Relaxed surfaces of RhPd2Te3 (Pnma)

Miller indices refer to the conventional cell with roughly a = 5.7 Å, b = 4.1 Å, c = 21.5 Å. A slab's termination, or an adsorbate's site, needn't be the most stable one. Unless it was free, the lattice is the bulk crystal's, which may come from another functional.

A (001) slab (8 Pd, 4 Rh and 12 Te atoms), relaxed in r2SCAN with the first 14 atoms held:
24
Lattice="4.1227 0 0 0 5.7467 0 0 0 34.6267" pbc="T T F"
Rh 3.092 5.745 12.004
Pd 3.092 2.865 12.052
Te 1.031 4.426 13.19
Te 3.092 1.321 14.378
Pd 1.031 2.882 15.516
Rh 1.031 0.002 15.564
Te 3.092 4.399 16.721
Te 1.031 1.404 17.906
Pd 3.092 2.88 19.109
Pd 3.092 0.007 19.195
Te 1.031 4.278 20.398
Te 3.092 1.525 21.583
Rh 1.031 2.875 22.74
Pd 1.031 0.009 22.787
Te 3.092 1.471 7.316
Pd 1.031 0.029 8.475
Pd 1.031 2.876 8.555
Te 3.092 4.354 9.586
Te 1.031 1.359 10.923
Te 3.092 4.166 23.856
Te 1.031 1.49 25.16
Rh 3.092 2.905 26.126
Pd 3.092 5.722 26.178
Te 1.031 4.187 27.34

A (001) slab (8 Pd, 4 Rh and 12 Te atoms), relaxed in r2SCAN:
24
Lattice="4.1227 0 0 0 5.7467 0 0 0 34.624" pbc="T T F"
Te 1.031 1.81 7.273
Pd 3.092 0.23 8.345
Rh 3.092 3.044 8.526
Te 1.031 4.506 9.399
Te 3.092 1.693 10.764
Pd 1.031 0.117 11.82
Pd 1.031 2.994 12.048
Te 3.092 4.475 13.141
Te 1.031 1.405 14.392
Rh 3.092 0.034 15.524
Pd 3.092 2.902 15.615
Te 1.031 4.452 16.701
Te 3.092 1.295 17.923
Pd 1.031 2.844 19.009
Rh 1.031 5.713 19.1
Te 3.092 4.342 20.232
Te 1.031 1.272 21.483
Pd 3.092 2.753 22.576
Pd 3.092 5.629 22.804
Te 1.031 4.054 23.86
Te 3.092 1.241 25.225
Rh 1.031 2.703 26.098
Pd 1.031 5.517 26.279
Te 3.092 3.937 27.351

A (013) slab (24 Pd, 12 Rh and 36 Te atoms), relaxed in r2SCAN:
72
Lattice="5.7467 0 0 0 24.7786 0 0 0 23.9113" pbc="T T F"
Te 4.356 1.093 7.3
Te 4.417 5.142 7.325
Te 4.357 9.203 7.276
Te 4.264 13.482 7.3
Te 4.203 17.532 7.325
Te 4.263 21.592 7.276
Pd 2.855 7.18 8.438
Pd 2.897 11.312 8.396
Pd 5.726 11.376 8.437
Pd 0.018 19.569 8.438
Pd 5.723 23.701 8.396
Pd 2.894 23.766 8.437
Pd 2.86 3.121 8.498
Rh 5.687 7.215 8.537
Pd 0.013 15.511 8.498
Rh 2.933 19.605 8.537
Rh 5.685 3.083 8.564
Rh 2.935 15.472 8.564
Te 1.411 9.275 9.413
Te 1.462 21.665 9.413
Te 1.378 1.029 9.512
Te 1.345 5.153 9.527
Te 1.495 13.418 9.512
Te 1.528 17.543 9.527
Te 4.425 3.091 10.845
Te 4.42 7.197 10.815
Te 4.195 15.48 10.845
Te 4.2 19.587 10.815
Te 4.293 11.363 10.857
Te 4.327 23.752 10.857
Rh 0.007 1.019 11.934
Pd 2.872 5.143 11.92
Pd 2.846 9.248 11.87
Rh 2.866 13.408 11.934
Pd 0.002 17.532 11.92
Pd 0.027 21.637 11.87
Pd 2.875 1.03 11.991
Rh 5.74 5.155 11.977
Pd 5.72 9.315 12.041
Pd 5.745 13.42 11.991
Rh 2.88 17.544 11.977
Pd 2.9 21.704 12.041
Te 1.322 3.082 13.066
Te 1.42 7.2 13.055
Te 1.547 11.365 13.096
Te 1.551 15.471 13.066
Te 1.453 19.589 13.055
Te 1.327 23.755 13.096
Te 4.401 1.02 14.384
Te 4.369 5.145 14.399
Te 4.219 13.409 14.384
Te 4.252 17.534 14.399
Te 4.284 9.287 14.499
Te 4.336 21.676 14.499
Rh 0.061 3.09 15.347
Rh 2.812 15.48 15.347
Pd 2.887 3.052 15.413
Rh 2.814 11.347 15.374
Pd 5.733 15.441 15.413
Rh 0.06 23.737 15.374
Pd 2.853 7.186 15.475
Pd 0.024 7.251 15.516
Pd 5.729 11.383 15.474
Pd 0.02 19.576 15.475
Pd 2.85 19.64 15.516
Pd 2.892 23.772 15.474
Te 1.33 1.031 16.586
Te 1.391 5.08 16.612
Te 1.483 9.36 16.635
Te 1.544 13.42 16.586
Te 1.483 17.47 16.612
Te 1.39 21.749 16.635

A (012) slab (24 Pd, 12 Rh and 36 Te atoms), relaxed in r2SCAN:
72
Lattice="5.7467 0 0 0 22.9999 0 0 0 26.9167" pbc="T T F"
Te 3.906 19.432 7.386
Te 4.15 15.242 7.929
Rh 5.509 21.168 8.447
Te 0.846 0.543 8.523
Pd 2.644 21.536 8.522
Te 4.162 11.316 8.575
Pd 5.527 17.438 8.864
Pd 2.731 17.466 8.866
Te 4.286 7.373 9.065
Te 4.342 3.262 9.439
Pd 5.689 13.44 9.39
Rh 2.876 13.52 9.554
Te 1.237 19.537 9.722
Pd 5.746 9.494 10.027
Rh 2.918 9.489 10.107
Te 1.333 15.595 10.102
Pd 2.716 1.257 10.243
Pd 2.893 5.378 10.391
Pd 5.743 5.411 10.477
Te 4.298 22 10.548
Te 1.483 11.657 10.814
Rh 5.557 1.315 10.953
Te 1.488 7.601 11.321
Te 4.262 17.952 11.31
Te 1.474 3.407 11.514
Te 4.127 13.941 11.815
Rh 5.704 20.104 12.023
Pd 2.822 20.217 12.207
Te 4.184 9.875 12.354
Pd 0.082 16.064 12.527
Te 1.256 22.459 12.542
Te 4.312 5.79 12.86
Pd 2.994 16.216 13.012
Rh 2.852 12.072 13.233
Pd 5.723 12.053 13.156
Te 4.469 1.733 13.355
Te 1.278 18.311 13.562
Rh 2.895 7.972 13.684
Pd 0.023 7.991 13.76
Pd 2.752 3.828 13.905
Te 1.435 14.254 14.057
Pd 5.665 3.98 14.389
Te 4.49 20.585 14.375
Te 1.563 10.169 14.563
Pd 2.925 22.827 14.709
Rh 0.043 22.94 14.894
Te 1.62 6.103 15.102
Te 4.272 16.637 15.403
Te 1.485 2.092 15.607
Te 4.259 12.443 15.596
Rh 0.19 18.729 15.963
Te 4.264 8.387 16.103
Pd 0.004 14.633 16.44
Te 1.448 21.044 16.369
Pd 2.853 14.666 16.526
Pd 3.031 18.787 16.674
Te 4.414 4.449 16.815
Rh 2.829 10.555 16.81
Pd 0.001 10.55 16.89
Te 4.51 0.507 17.194
Rh 2.871 6.524 17.362
Pd 0.058 6.604 17.527
Te 1.404 16.782 17.478
Te 1.461 12.671 17.852
Pd 0.22 2.606 18.053
Pd 3.015 2.578 18.05
Te 1.585 8.728 18.342
Te 4.901 19.501 18.394
Pd 3.102 21.508 18.395
Rh 0.238 21.876 18.47
Te 1.597 4.802 18.987
Te 1.841 0.612 19.531

A (103) slab (24 Pd, 12 Rh and 36 Te atoms), relaxed in r2SCAN:
72
Lattice="4.1227 0 0 0 27.5361 0 0 0 26.4665" pbc="T T F"
Te 3.092 16.745 7.128
Te 3.092 7.584 7.23
Te 3.092 26.473 7.398
Te 3.092 20.056 7.468
Te 3.092 2.446 7.635
Pd 1.031 0.675 7.726
Pd 3.092 14.07 7.814
Rh 1.031 18.364 7.78
Pd 1.031 9.199 7.922
Te 3.092 11.323 8.008
Rh 3.092 5.035 8.086
Pd 3.092 22.427 8.561
Te 1.031 14.081 9.373
Te 1.031 5.125 9.521
Pd 1.031 20.671 9.618
Te 1.031 23.593 9.632
Rh 1.031 11.418 9.835
Pd 3.092 16.232 9.779
Rh 3.092 25.337 9.818
Pd 1.031 2.455 9.875
Pd 3.092 7.205 9.889
Te 1.031 27.083 10.241
Te 1.031 18.05 10.29
Te 1.031 8.866 10.572
Te 3.092 11.434 11.64
Te 3.092 20.81 11.664
Te 3.092 2.338 11.827
Rh 1.031 22.53 12.044
Pd 1.031 13.224 12.103
Pd 3.092 17.95 12.101
Pd 3.092 27.087 12.148
Pd 1.031 4.137 12.158
Rh 3.092 8.742 12.302
Te 3.092 15.156 12.39
Te 3.092 24.286 12.398
Te 3.092 6.058 12.537
Te 1.031 17.88 13.929
Te 1.031 8.782 14.077
Te 1.031 27.188 14.069
Rh 1.031 15.196 14.164
Pd 3.092 19.801 14.309
Pd 1.031 24.387 14.318
Rh 3.092 1.408 14.423
Pd 1.031 5.988 14.366
Pd 3.092 10.715 14.364
Te 1.031 21.6 14.639
Te 1.031 3.128 14.803
Te 1.031 12.504 14.826
Te 3.092 15.072 15.894
Te 3.092 5.888 16.176
Te 3.092 24.391 16.225
Rh 3.092 12.52 16.631
Pd 1.031 16.733 16.578
Pd 3.092 21.483 16.591
Rh 1.031 26.138 16.648
Pd 1.031 7.706 16.687
Te 3.092 0.345 16.834
Pd 3.092 3.267 16.848
Te 3.092 18.813 16.945
Te 3.092 9.857 17.093
Pd 1.031 1.511 17.906
Rh 1.031 18.903 18.38
Te 1.031 12.615 18.458
Pd 3.092 14.739 18.544
Rh 3.092 5.574 18.686
Pd 1.031 9.868 18.652
Pd 3.092 23.263 18.74
Te 1.031 21.492 18.832
Te 1.031 3.882 18.998
Te 1.031 25.001 19.069
Te 1.031 16.354 19.236
Te 1.031 7.193 19.339
